Relaxed point defects in Nb2Mo4Hf26C19N13 (Pmmm)

Each is one defect in a periodic cell, named by the atoms that it adds and removes. Nearby atoms may have rearranged, and its site needn't be the most stable one. Unless it was free, the lattice is the bulk crystal's, which may come from another functional.

One N vacancy (C19Hf26Mo4N12Nb2), relaxed in r2SCAN:
63
Lattice="0 0 9.0732 9.1294 0 0 0 9.1511 0" pbc="T T T"
Mo 2.552 0 0
C 4.565 0 0
Mo 6.577 0 0
C 2.276 2.285 0
Hf 4.565 2.309 0
C 6.853 2.285 0
Mo 0 2.56 0
C 0 4.576 0
Hf 2.3 4.576 0
C 4.565 4.576 0
Hf 6.829 4.576 0
Mo 0 6.591 0
Hf 4.565 6.842 0
C 2.276 6.866 0
C 6.853 6.866 0
C 2.279 0 2.244
C 6.851 0 2.244
Hf 2.215 2.221 2.19
Hf 6.914 2.221 2.19
C 0 2.281 2.247
C 0 6.87 2.247
Hf 2.215 6.93 2.19
Hf 6.914 6.93 2.19
Hf 0 0 2.312
Hf 4.565 0 2.306
N 4.565 2.29 2.288
Hf 0 4.576 2.291
N 2.293 4.576 2.28
Hf 4.565 4.576 2.285
N 6.837 4.576 2.28
N 4.565 6.861 2.288
C 0 0 4.537
Nb 2.284 0 4.537
C 4.565 0 4.537
Nb 6.845 0 4.537
Hf 0 2.28 4.537
N 2.311 2.328 4.537
Hf 4.565 2.284 4.537
N 6.818 2.328 4.537
C 0 4.576 4.537
Hf 2.29 4.576 4.537
C 4.565 4.576 4.537
Hf 6.84 4.576 4.537
N 2.311 6.823 4.537
N 6.818 6.823 4.537
Hf 0 6.871 4.537
Hf 4.565 6.867 4.537
Hf 0 0 6.761
C 2.279 0 6.829
Hf 4.565 0 6.767
C 6.851 0 6.829
C 0 2.281 6.826
N 4.565 2.29 6.785
Hf 0 4.576 6.782
N 2.293 4.576 6.794
Hf 4.565 4.576 6.788
N 6.837 4.576 6.794
C 0 6.87 6.826
N 4.565 6.861 6.785
Hf 2.215 2.221 6.883
Hf 6.914 2.221 6.883
Hf 2.215 6.93 6.883
Hf 6.914 6.93 6.883
